Relaxed surfaces of Bi3Te2Se (P-3m1)

Miller indices refer to the conventional cell with roughly a = 4.4 Å, c = 24.4 Å. A slab's termination, or an adsorbate's site, needn't be the most stable one. Unless it was free, the lattice is the bulk crystal's, which may come from another functional.

A (0001) slab (6 Bi, 2 Se and 4 Te atoms), relaxed in RPBE:
12
Lattice="4.3488 0 0 -2.1744 3.7662 0 0 0 36.112" pbc="T T F"
Te 0 2.511 4.294
Bi 0 0 6.073
Se 2.174 1.255 7.984
Bi 0 2.511 9.887
Te 0 0 11.669
Bi 2.174 1.255 17.18
Bi 0 2.511 18.932
Te 0 0 24.443
Bi 2.174 1.255 26.225
Se 0 2.511 28.128
Bi 0 0 30.039
Te 2.174 1.255 31.818

A (0001) slab with C added as an adsorbate (18 Bi, 1 C, 6 Se and 12 Te atoms), relaxed in RPBE with the first 30 atoms held:
37
Lattice="0 7.5324 0 -6.5232 3.7662 0 0 0 36.112" pbc="T T F"
Te -4.349 2.511 3.044
Te 0 2.511 3.044
Te -2.174 6.277 3.044
Bi 0 0 4.823
Bi -2.174 3.766 4.823
Bi -4.349 7.532 4.823
Se -2.174 1.255 6.734
Se -4.349 5.022 6.734
Se 0 5.022 6.734
Bi -4.349 2.511 8.637
Bi 0 2.511 8.637
Bi -2.174 6.277 8.637
Te 0 0 10.419
Te -2.174 3.766 10.419
Te -4.349 7.532 10.419
Bi -2.174 1.255 15.93
Bi -4.349 5.022 15.93
Bi 0 5.022 15.93
Bi -4.349 2.511 17.682
Bi 0 2.511 17.682
Bi -2.174 6.277 17.682
Te 0 0 23.193
Te -2.174 3.766 23.193
Te -4.349 7.532 23.193
Bi -2.174 1.255 24.975
Bi -4.349 5.022 24.975
Bi 0 5.022 24.975
Se -4.349 2.511 26.878
Se 0 2.511 26.878
Se -2.174 6.277 26.878
Bi -2.245 3.932 28.575
Bi -6.139 3.782 28.931
Bi -4.621 7.694 29.156
C -4.097 3.933 30.036
Te -0.378 5.166 30.669
Te -3.18 2.179 30.995
Te -4.875 5.527 31.298

A (0001) slab with H added as an adsorbate (18 Bi, 1 H, 6 Se and 12 Te atoms), relaxed in RPBE with the first 30 atoms held:
37
Lattice="0 7.5324 0 -6.5232 3.7662 0 0 0 36.112" pbc="T T F"
Te -4.349 2.511 3.044
Te 0 2.511 3.044
Te -2.174 6.277 3.044
Bi 0 0 4.823
Bi -2.174 3.766 4.823
Bi -4.349 7.532 4.823
Se -2.174 1.255 6.734
Se -4.349 5.022 6.734
Se 0 5.022 6.734
Bi -4.349 2.511 8.637
Bi 0 2.511 8.637
Bi -2.174 6.277 8.637
Te 0 0 10.419
Te -2.174 3.766 10.419
Te -4.349 7.532 10.419
Bi -2.174 1.255 15.93
Bi -4.349 5.022 15.93
Bi 0 5.022 15.93
Bi -4.349 2.511 17.682
Bi 0 2.511 17.682
Bi -2.174 6.277 17.682
Te 0 0 23.193
Te -2.174 3.766 23.193
Te -4.349 7.532 23.193
Bi -2.174 1.255 24.975
Bi -4.349 5.022 24.975
Bi 0 5.022 24.975
Se -4.349 2.511 26.878
Se 0 2.511 26.878
Se -2.174 6.277 26.878
Bi -4.349 7.627 28.701
Bi -2.141 3.72 28.785
Bi -0.034 7.486 28.785
Te -6.512 8.735 30.542
Te -2.186 8.735 30.542
Te -4.349 4.768 30.801
H -4.349 3.243 31.577

A (0001) slab with H added as an adsorbate (18 Bi, 1 H, 6 Se and 12 Te atoms), relaxed in RPBE with the first 30 atoms held:
37
Lattice="0 7.5324 0 -6.5232 3.7662 0 0 0 36.112" pbc="T T F"
Te -4.349 2.511 3.044
Te 0 2.511 3.044
Te -2.174 6.277 3.044
Bi 0 0 4.823
Bi -2.174 3.766 4.823
Bi -4.349 7.532 4.823
Se -2.174 1.255 6.734
Se -4.349 5.022 6.734
Se 0 5.022 6.734
Bi -4.349 2.511 8.637
Bi 0 2.511 8.637
Bi -2.174 6.277 8.637
Te 0 0 10.419
Te -2.174 3.766 10.419
Te -4.349 7.532 10.419
Bi -2.174 1.255 15.93
Bi -4.349 5.022 15.93
Bi 0 5.022 15.93
Bi -4.349 2.511 17.682
Bi 0 2.511 17.682
Bi -2.174 6.277 17.682
Te 0 0 23.193
Te -2.174 3.766 23.193
Te -4.349 7.532 23.193
Bi -2.174 1.255 24.975
Bi -4.349 5.022 24.975
Bi 0 5.022 24.975
Se -4.349 2.511 26.878
Se 0 2.511 26.878
Se -2.174 6.277 26.878
Bi -2.062 3.701 28.738
Bi -0.113 7.467 28.738
Bi -4.349 7.663 28.738
Te -2.174 1.255 30.545
Te 0 5.022 30.545
Te -4.349 5.022 30.644
H -4.349 5.022 32.361

A (0001) slab with H added as an adsorbate (18 Bi, 1 H, 6 Se and 12 Te atoms), relaxed in RPBE with the first 30 atoms held:
37
Lattice="0 7.5324 0 -6.5232 3.7662 0 0 0 36.112" pbc="T T F"
Te -4.349 2.511 3.044
Te 0 2.511 3.044
Te -2.174 6.277 3.044
Bi 0 0 4.823
Bi -2.174 3.766 4.823
Bi -4.349 7.532 4.823
Se -2.174 1.255 6.734
Se -4.349 5.022 6.734
Se 0 5.022 6.734
Bi -4.349 2.511 8.637
Bi 0 2.511 8.637
Bi -2.174 6.277 8.637
Te 0 0 10.419
Te -2.174 3.766 10.419
Te -4.349 7.532 10.419
Bi -2.174 1.255 15.93
Bi -4.349 5.022 15.93
Bi 0 5.022 15.93
Bi -4.349 2.511 17.682
Bi 0 2.511 17.682
Bi -2.174 6.277 17.682
Te 0 0 23.193
Te -2.174 3.766 23.193
Te -4.349 7.532 23.193
Bi -2.174 1.255 24.975
Bi -4.349 5.022 24.975
Bi 0 5.022 24.975
Se -4.349 2.511 26.878
Se 0 2.511 26.878
Se -2.174 6.277 26.878
Bi 0 7.456 28.62
Bi -2.138 3.744 28.833
Bi -4.385 7.511 28.833
Te 0 5.061 30.544
Te -1.965 1.291 30.647
Te -4.558 5.057 30.647
H 0 1.595 31.023

A (0001) slab with N added as an adsorbate (18 Bi, 1 N, 6 Se and 12 Te atoms), relaxed in RPBE with the first 30 atoms held:
37
Lattice="0 7.5324 0 -6.5232 3.7662 0 0 0 36.112" pbc="T T F"
Te -4.349 2.511 3.044
Te 0 2.511 3.044
Te -2.174 6.277 3.044
Bi 0 0 4.823
Bi -2.174 3.766 4.823
Bi -4.349 7.532 4.823
Se -2.174 1.255 6.734
Se -4.349 5.022 6.734
Se 0 5.022 6.734
Bi -4.349 2.511 8.637
Bi 0 2.511 8.637
Bi -2.174 6.277 8.637
Te 0 0 10.419
Te -2.174 3.766 10.419
Te -4.349 7.532 10.419
Bi -2.174 1.255 15.93
Bi -4.349 5.022 15.93
Bi 0 5.022 15.93
Bi -4.349 2.511 17.682
Bi 0 2.511 17.682
Bi -2.174 6.277 17.682
Te 0 0 23.193
Te -2.174 3.766 23.193
Te -4.349 7.532 23.193
Bi -2.174 1.255 24.975
Bi -4.349 5.022 24.975
Bi 0 5.022 24.975
Se -4.349 2.511 26.878
Se 0 2.511 26.878
Se -2.174 6.277 26.878
Bi -2.082 3.794 28.689
Bi -4.272 7.587 28.697
Bi -6.49 3.774 29.248
Te -2.311 1.344 30.616
Te -6.514 8.614 30.617
Te -3.755 5.364 30.921
N -5.444 4.361 31.083

A (0001) slab with N added as an adsorbate (18 Bi, 1 N, 6 Se and 12 Te atoms), relaxed in RPBE with the first 30 atoms held:
37
Lattice="0 7.5324 0 -6.5232 3.7662 0 0 0 36.112" pbc="T T F"
Te -4.349 2.511 3.044
Te 0 2.511 3.044
Te -2.174 6.277 3.044
Bi 0 0 4.823
Bi -2.174 3.766 4.823
Bi -4.349 7.532 4.823
Se -2.174 1.255 6.734
Se -4.349 5.022 6.734
Se 0 5.022 6.734
Bi -4.349 2.511 8.637
Bi 0 2.511 8.637
Bi -2.174 6.277 8.637
Te 0 0 10.419
Te -2.174 3.766 10.419
Te -4.349 7.532 10.419
Bi -2.174 1.255 15.93
Bi -4.349 5.022 15.93
Bi 0 5.022 15.93
Bi -4.349 2.511 17.682
Bi 0 2.511 17.682
Bi -2.174 6.277 17.682
Te 0 0 23.193
Te -2.174 3.766 23.193
Te -4.349 7.532 23.193
Bi -2.174 1.255 24.975
Bi -4.349 5.022 24.975
Bi 0 5.022 24.975
Se -4.349 2.511 26.878
Se 0 2.511 26.878
Se -2.174 6.277 26.878
Bi -0.131 0.076 28.585
Bi -2.154 3.801 28.918
Bi -4.368 7.497 28.918
Te -2.191 1.265 30.549
N -5.878 3.393 30.679
Te -4.241 4.793 30.843
Te -6.271 8.809 30.843

A (0001) slab (18 Bi, 6 Se and 12 Te atoms), relaxed in RPBE with the first 30 atoms held:
36
Lattice="0 7.5324 0 -6.5232 3.7662 0 0 0 36.112" pbc="T T F"
Te -4.349 2.511 3.044
Te 0 2.511 3.044
Te -2.174 6.277 3.044
Bi 0 0 4.823
Bi -2.174 3.766 4.823
Bi -4.349 7.532 4.823
Se -2.174 1.255 6.734
Se -4.349 5.022 6.734
Se 0 5.022 6.734
Bi -4.349 2.511 8.637
Bi 0 2.511 8.637
Bi -2.174 6.277 8.637
Te 0 0 10.419
Te -2.174 3.766 10.419
Te -4.349 7.532 10.419
Bi -2.174 1.255 15.93
Bi -4.349 5.022 15.93
Bi 0 5.022 15.93
Bi -4.349 2.511 17.682
Bi 0 2.511 17.682
Bi -2.174 6.277 17.682
Te 0 0 23.193
Te -2.174 3.766 23.193
Te -4.349 7.532 23.193
Bi -2.174 1.255 24.975
Bi -4.349 5.022 24.975
Bi 0 5.022 24.975
Se -4.349 2.511 26.878
Se 0 2.511 26.878
Se -2.174 6.277 26.878
Bi -2.178 3.764 28.788
Bi -4.352 7.531 28.788
Bi -0.004 7.53 28.79
Te -4.353 5.02 30.569
Te -0.004 5.02 30.569
Te -2.178 8.785 30.569

A (0001) slab with O added as an adsorbate (18 Bi, 1 O, 6 Se and 12 Te atoms), relaxed in RPBE with the first 30 atoms held:
37
Lattice="0 7.5324 0 -6.5232 3.7662 0 0 0 36.112" pbc="T T F"
Te -4.349 2.511 3.044
Te 0 2.511 3.044
Te -2.174 6.277 3.044
Bi 0 0 4.823
Bi -2.174 3.766 4.823
Bi -4.349 7.532 4.823
Se -2.174 1.255 6.734
Se -4.349 5.022 6.734
Se 0 5.022 6.734
Bi -4.349 2.511 8.637
Bi 0 2.511 8.637
Bi -2.174 6.277 8.637
Te 0 0 10.419
Te -2.174 3.766 10.419
Te -4.349 7.532 10.419
Bi -2.174 1.255 15.93
Bi -4.349 5.022 15.93
Bi 0 5.022 15.93
Bi -4.349 2.511 17.682
Bi 0 2.511 17.682
Bi -2.174 6.277 17.682
Te 0 0 23.193
Te -2.174 3.766 23.193
Te -4.349 7.532 23.193
Bi -2.174 1.255 24.975
Bi -4.349 5.022 24.975
Bi 0 5.022 24.975
Se -4.349 2.511 26.878
Se 0 2.511 26.878
Se -2.174 6.277 26.878
Bi -2.178 3.801 28.733
Bi -4.381 7.518 28.733
Bi -6.426 3.71 28.959
Te -4.223 5.053 30.577
Te -6.487 8.663 30.577
O -1.019 0.588 30.762
Te -2.714 1.567 30.822
